Relaxed point defects in Ac3AlSe6 (Cmc21)

Each is one defect in a periodic cell, named by the atoms that it adds and removes. Nearby atoms may have rearranged, and its site needn't be the most stable one. Unless it was free, the lattice is the bulk crystal's, which may come from another functional.

As in place of one Se atom (Ac18Al6AsSe35, charge +1), loosely relaxed in r2SCAN:
60
Lattice="6.0061 -7.4652 0 -6.0061 -7.4652 0 0 0 -21.5806" pbc="T T T"
Ac -0.004 -13.329 -21.534
Ac -2.209 -8.921 -20.964
Ac 2.217 -8.924 -20.977
Al -0.005 -4.476 -20.637
Se 0 -6.731 -19.72
Se -1.904 -3.503 -19.559
Se 1.903 -3.511 -19.575
Se -4.071 -7.036 -19.473
Se 4.07 -7.04 -19.471
Se 0.005 -10.467 -19.244
Ac 0.007 -1.448 -17.98
Ac -2.251 -5.847 -17.432
Ac 2.25 -5.85 -17.428
Al 0.007 -10.332 -16.866
As 0.003 -7.853 -16.14
Se -0.001 -4.026 -16.022
Se -1.858 -11.412 -15.878
Se 1.865 -11.417 -15.86
Se -4.085 -7.753 -15.853
Se 4.093 -7.753 -15.853
Ac -0.003 -13.453 -14.216
Ac -2.391 -9.175 -13.855
Ac 2.387 -9.163 -13.861
Se -0.013 -7.082 -13.745
Al -0.008 -4.555 -13.738
Se 1.827 -3.861 -12.399
Se -1.831 -3.85 -12.384
Se 0.004 -10.675 -12.261
Se -4.054 -7.291 -12.163
Se 4.049 -7.286 -12.159
Ac 0.002 -1.694 -10.645
Ac -2.359 -5.949 -10.06
Ac 2.355 -5.942 -10.049
Al 0.009 -10.349 -9.902
Se 0.004 -8.047 -9.136
Se -1.871 -11.281 -8.736
Se 1.879 -11.293 -8.717
Se -4.133 -7.837 -8.566
Se 4.137 -7.832 -8.568
Se -0.006 -4.317 -8.641
Ac -0.005 -13.348 -7.032
Ac -2.222 -8.965 -6.526
Ac 2.224 -8.963 -6.539
Al -0.008 -4.536 -6.241
Se -0.002 -6.795 -5.36
Se 1.897 -3.584 -5.164
Se -1.901 -3.574 -5.147
Se 0.004 -10.647 -5.013
Se -4.072 -7.11 -5.013
Se 4.066 -7.11 -5.011
Ac 0.006 -1.549 -3.491
Ac -2.228 -5.9 -2.971
Ac 2.225 -5.901 -2.96
Al 0.006 -10.341 -2.625
Se 0.003 -8.077 -1.745
Se -1.897 -11.283 -1.535
Se 1.901 -11.292 -1.52
Se -4.08 -7.765 -1.442
Se 4.088 -7.765 -1.444
Se -0.003 -4.225 -1.443

As in place of one Se atom (Ac18Al6AsSe35, charge +3), relaxed in r2SCAN:
60
Lattice="6.0061 -7.4652 0 -6.0061 -7.4652 0 0 0 -21.5806" pbc="T T T"
Ac -2.148 -8.946 -21.122
Ac 2.304 -9.034 -21.018
Al -0.056 -4.549 -20.644
Se 0.098 -6.797 -19.693
Se 1.812 -3.371 -19.743
Se 0.023 -10.79 -19.597
Se 4.156 -7.115 -19.554
Se -4.067 -7.212 -19.5
Se -1.917 -3.63 -19.468
Ac -0.083 -1.504 -17.867
Ac 2.424 -5.546 -17.712
Ac -2.237 -6.106 -17.417
Al 0.352 -10.544 -17.29
As -0.54 -8.649 -16.1
Se -1.73 -10.906 -15.954
Se 2.047 -11.447 -15.944
Se 3.922 -7.465 -15.902
Se 0.067 -4.535 -15.871
Se -4.228 -7.797 -15.642
Ac -0.025 -13.31 -14.155
Ac 2.109 -8.986 -13.946
Ac -2.385 -8.918 -13.481
Al -0.101 -4.64 -13.49
Se -0.101 -6.841 -12.497
Se -2.048 -3.687 -12.433
Se 1.742 -3.611 -12.373
Se -0.024 -10.648 -12.252
Se 3.988 -7.26 -12.297
Se -4.263 -7.179 -11.748
Ac -0.27 -1.732 -10.713
Ac 2.164 -5.945 -10.306
Ac -2.196 -5.823 -10.071
Al -0.013 -10.315 -9.9
Se -2.043 -11.15 -8.916
Se -0.006 -8.084 -8.947
Se 1.805 -11.317 -8.725
Se 4.061 -7.668 -8.673
Se 0.064 -4.213 -8.645
Se -4.104 -7.555 -7.957
Ac -0.369 -13.086 -7.103
Ac 2.302 -8.979 -6.635
Ac -1.927 -9.145 -6.537
Al 0.122 -4.579 -6.284
Se -4.091 -7.189 -5.543
Se 0.1 -6.833 -5.379
Se -1.833 -3.634 -5.287
Se 2.031 -3.654 -5.19
Se 0.187 -10.732 -4.99
Se 4.133 -7.188 -5.011
Ac -0.016 -1.707 -3.574
Ac -2.073 -5.871 -3.147
Ac 2.307 -5.973 -2.946
Al 0.109 -10.395 -2.608
Se 0.086 -8.121 -1.784
Se -3.95 -7.792 -1.811
Se -1.81 -11.362 -1.582
Se 2.032 -11.366 -1.6
Se 4.178 -7.892 -1.494
Se -0.003 -4.308 -1.474
Ac 0.114 -13.432 -0.06

As in place of one Se atom (Ac18Al6AsSe35, atomic moments summing to 0.5 μB), loosely relaxed in r2SCAN:
60
Lattice="6.0061 -7.4652 0 -6.0061 -7.4652 0 0 0 -21.5806" pbc="T T T"
Ac -0.009 -13.376 -21.52
Ac -2.216 -8.986 -21.011
Ac 2.216 -8.987 -21.019
Al -0.006 -4.547 -20.688
Se -0.006 -6.794 -19.785
Se -1.886 -3.569 -19.571
Se 1.883 -3.581 -19.586
Se -0.002 -10.713 -19.492
Se -4.076 -7.134 -19.453
Se 4.069 -7.138 -19.449
Ac 0.007 -1.547 -17.93
Ac -2.217 -5.894 -17.444
Ac 2.209 -5.906 -17.43
Al -0.01 -10.41 -17.092
As 0.024 -8.162 -16.164
Se -1.904 -11.361 -15.946
Se 1.895 -11.354 -15.941
Se -4.003 -7.821 -15.871
Se 4.023 -7.828 -15.866
Se -0.008 -4.227 -15.85
Ac -0.003 -13.393 -14.339
Ac -2.213 -9.013 -13.754
Ac 2.222 -9.01 -13.757
Al -0.006 -4.545 -13.467
Se -0.002 -6.796 -12.544
Se 1.889 -3.599 -12.359
Se -4.084 -7.135 -12.254
Se 4.081 -7.128 -12.25
Se -1.894 -3.59 -12.343
Se 0.004 -10.701 -12.233
Ac 0.005 -1.559 -10.724
Ac -2.226 -5.938 -10.219
Ac 2.217 -5.938 -10.209
Al 0.004 -10.394 -9.853
Se 0.001 -8.134 -8.968
Se -1.898 -11.339 -8.762
Se 1.898 -11.349 -8.746
Se -4.076 -7.79 -8.661
Se 4.078 -7.79 -8.663
Se -0.006 -4.265 -8.654
Ac -0.008 -13.375 -7.12
Ac -2.225 -8.991 -6.612
Ac 2.228 -8.993 -6.622
Al -0.007 -4.549 -6.271
Se -0.002 -6.808 -5.378
Se -1.898 -3.59 -5.162
Se 1.894 -3.598 -5.177
Se 0.003 -10.671 -5.064
Se -4.084 -7.146 -5.061
Se 4.077 -7.147 -5.059
Ac 0.004 -1.566 -3.529
Ac -2.229 -5.946 -3.034
Ac 2.223 -5.949 -3.024
Al 0.004 -10.391 -2.68
Se 0 -8.132 -1.788
Se -1.897 -11.34 -1.588
Se 1.897 -11.348 -1.572
Se -4.075 -7.794 -1.47
Se 4.076 -7.797 -1.47
Se -0.004 -4.262 -1.486

As in place of one Se atom (Ac18Al6AsSe35, charge +2, atomic moments summing to 0.5 μB), relaxed in r2SCAN:
60
Lattice="6.0061 -7.4652 0 -6.0061 -7.4652 0 0 0 -21.5806" pbc="T T T"
Ac -0.004 -13.287 -21.564
Ac -2.206 -8.89 -21.015
Ac 2.212 -8.895 -21.025
Al -0.005 -4.454 -20.658
Se -0.001 -6.707 -19.723
Se -1.896 -3.452 -19.584
Se 1.895 -3.458 -19.601
Se -4.085 -7.011 -19.477
Se 4.084 -7.018 -19.477
Se 0.005 -10.489 -19.277
Ac 0.007 -1.426 -17.997
Ac -2.265 -5.759 -17.52
Ac 2.267 -5.758 -17.521
Al 0.008 -10.41 -16.92
As 0.012 -7.88 -16.21
Se 0.001 -4.027 -16.027
Se -1.854 -11.414 -15.87
Se 1.862 -11.422 -15.855
Se -3.971 -7.787 -15.866
Se 3.975 -7.79 -15.864
Ac -0.005 -13.493 -14.218
Se -0.011 -7.168 -13.877
Al -0.005 -4.62 -13.765
Ac -2.45 -9.296 -13.727
Ac 2.449 -9.29 -13.727
Se -1.812 -3.965 -12.375
Se 1.813 -3.978 -12.389
Se 0.002 -10.726 -12.245
Se -4.072 -7.321 -12.151
Se 4.066 -7.315 -12.146
Ac 0.002 -1.742 -10.575
Ac -2.368 -5.979 -9.995
Ac 2.36 -5.971 -9.987
Al 0.005 -10.374 -9.871
Se 0.004 -8.058 -9.165
Se -1.888 -11.278 -8.727
Se 1.889 -11.29 -8.71
Se -0.008 -4.339 -8.623
Se -4.153 -7.862 -8.543
Se 4.153 -7.858 -8.545
Ac -0.007 -13.333 -7.013
Ac -2.222 -8.976 -6.502
Ac 2.219 -8.974 -6.513
Al -0.009 -4.541 -6.22
Se -0.005 -6.805 -5.361
Se 1.896 -3.579 -5.163
Se -1.905 -3.569 -5.146
Se 0.002 -10.654 -5.002
Se -4.076 -7.111 -5.018
Se 4.066 -7.111 -5.019
Ac 0.002 -1.547 -3.494
Ac -2.229 -5.885 -2.988
Ac 2.224 -5.884 -2.98
Al 0.004 -10.326 -2.623
Se 0.002 -8.058 -1.751
Se -1.91 -11.259 -1.544
Se 1.912 -11.268 -1.531
Se -4.091 -7.739 -1.444
Se 4.094 -7.736 -1.446
Se -0.006 -4.208 -1.448
